Relaxed structures: Fm-3m Co(100) on F-43m AlP(100)

5 cells of Co(100) on 2 of AlP(100), with [031] along [001]; the film is strained by −1.3% and −1.3% in the plane and +1.5% along its normal. The learned potential PET-MAD placed the film on the substrate, for up to three pairs of terminations. DFT then relaxed up to 6 Å on each side of the interface, with the rest of the substrate held and the rest of the film rigid, and the same atoms of each slab alone.

The slab of F-43m AlP(100) alone (14 Al and 14 P atoms), relaxed in r2SCAN+rVV10:
28
Lattice="3.8633 3.8633 0 -3.8633 3.8633 0 0 0 33.6" pbc="T T F"
P -1.93 3.85 7.003
Al -3.37 3.862 8.694
Al -0.495 3.865 8.698
P 0.002 1.931 9.967
P -0.004 5.797 9.969
Al 1.932 1.963 11.35
Al 1.933 5.763 11.345
P -1.931 3.861 12.686
P 1.931 3.864 12.725
Al 0 0 14.066
Al 0 3.863 14.066
P 0 1.932 15.432
P 0 5.795 15.432
Al -1.932 1.932 16.798
Al 1.932 1.932 16.798
P -1.932 3.863 18.164
P 1.932 3.863 18.164
Al 0 0 19.53
Al 0 3.863 19.53
P -0.003 1.932 20.907
P -0.001 5.795 20.886
Al -1.913 5.795 22.261
Al 1.909 5.796 22.266
P -1.934 3.867 23.648
P 1.93 3.861 23.648
Al -0.003 0.494 24.931
Al -0.003 3.372 24.931
P -0.034 1.933 26.601

The strained slab of Fm-3m Co(100) alone (35 Co atoms), relaxed in r2SCAN+rVV10:
35
Lattice="3.8633 3.8633 0 -3.8633 3.8633 0 0 0 24" pbc="T T F"
Co 1.532 2.706 6.713
Co -0.786 3.479 6.713
Co -3.104 4.251 6.713
Co 2.305 5.024 6.713
Co -0.013 5.797 6.713
Co -0.013 1.933 8.438
Co -2.331 2.706 8.438
Co 3.078 3.479 8.438
Co 0.76 4.251 8.438
Co -1.558 5.024 8.438
Co 1.532 2.706 10.228
Co -0.786 3.479 10.228
Co -3.104 4.251 10.228
Co 2.305 5.024 10.228
Co -0.013 5.797 10.228
Co -0.013 1.933 12
Co -2.331 2.706 12
Co 3.078 3.479 12
Co 0.76 4.251 12
Co -1.558 5.024 12
Co 1.532 2.706 13.777
Co -0.786 3.479 13.777
Co -3.104 4.251 13.777
Co 2.305 5.024 13.777
Co -0.013 5.797 13.777
Co -0.013 1.933 15.554
Co -2.331 2.706 15.554
Co 3.078 3.479 15.554
Co 0.76 4.251 15.554
Co -1.558 5.024 15.554
Co 1.532 2.706 17.331
Co -0.786 3.479 17.331
Co -3.104 4.251 17.331
Co 2.305 5.024 17.331
Co -0.013 5.797 17.331

The interface (14 Al, 35 Co and 14 P atoms), relaxed in r2SCAN+rVV10:
63
Lattice="3.8633 3.8633 0 -3.8633 3.8633 0 0 0 43.2" pbc="T T F"
P -1.929 3.616 7.263
P 1.932 4.116 7.263
Al -1.928 5.798 7.291
Al -3.862 3.863 8.671
Al 0 3.86 8.673
P 0.017 1.929 10.064
P -0.017 5.794 10.061
Al -1.929 5.796 11.438
Al 1.932 5.794 11.414
P -1.932 3.863 12.79
P 1.932 3.863 12.79
Al 0 0 14.156
Al 0 3.863 14.156
P 0 1.932 15.522
P 0 5.795 15.522
Al -1.932 1.932 16.888
Al 1.932 1.932 16.888
P -1.932 3.863 18.254
P 1.932 3.863 18.254
Al -0.015 0.031 19.611
Al 0.006 3.887 19.57
P -0.076 2.001 20.938
P -0.007 5.794 20.936
Al 1.896 1.917 22.221
Al -2.007 2.012 22.374
P 2.22 3.861 23.498
Al -0.053 3.353 23.82
P -2.377 4.055 23.774
Co -0.216 7.197 25.29
Co -1.752 2.496 25.434
Co 0.592 1.721 25.5
Co -0.977 4.86 25.481
Co 1.368 4.07 25.558
Co -0.95 0.976 27.196
Co 2.137 2.522 27.2
Co -0.211 3.283 27.187
Co -2.518 4.055 27.213
Co 0.562 5.645 27.159
Co 0.584 1.758 28.97
Co -1.743 2.523 28.971
Co 1.345 4.077 28.959
Co -0.965 4.841 28.969
Co -0.195 7.167 28.978
Co -0.969 0.982 30.745
Co 2.122 2.527 30.745
Co -0.197 3.3 30.745
Co -2.514 4.073 30.745
Co 0.576 5.618 30.745
Co 0.576 1.754 32.522
Co -1.742 2.527 32.522
Co 1.349 4.072 32.522
Co -0.969 4.845 32.522
Co -0.197 7.163 32.522
Co -0.969 0.982 34.299
Co 2.122 2.527 34.299
Co -0.197 3.3 34.299
Co -2.514 4.073 34.299
Co 0.576 5.618 34.299
Co 0.576 1.754 36.076
Co -1.742 2.527 36.076
Co 1.349 4.072 36.076
Co -0.969 4.845 36.076
Co -0.197 7.163 36.076

The slab of F-43m AlP(100) alone (14 Al and 14 P atoms), relaxed in r2SCAN+rVV10:
28
Lattice="3.8633 3.8633 0 -3.8633 3.8633 0 0 0 30.24" pbc="T T F"
P -1.929 3.616 6.86
P 1.932 4.116 6.86
Al -1.928 5.798 6.888
Al -3.862 3.863 8.268
Al 0 3.86 8.27
P 0.017 1.929 9.66
P -0.017 5.794 9.658
Al -1.929 5.796 11.035
Al 1.932 5.794 11.01
P -1.932 3.863 12.387
P 1.932 3.863 12.387
Al 0 0 13.753
Al 0 3.863 13.753
P 0 1.932 15.119
P 0 5.795 15.119
Al -1.932 1.932 16.485
Al 1.932 1.932 16.485
P -1.932 3.863 17.851
P 1.932 3.863 17.851
Al 0 0.001 19.226
Al 0 3.864 19.211
P 0.001 1.944 20.585
P 0.001 5.785 20.584
Al -1.931 1.934 21.975
Al 1.933 1.934 21.975
P -2.188 3.866 23.396
Al 0.001 3.866 23.42
P 2.19 3.866 23.396
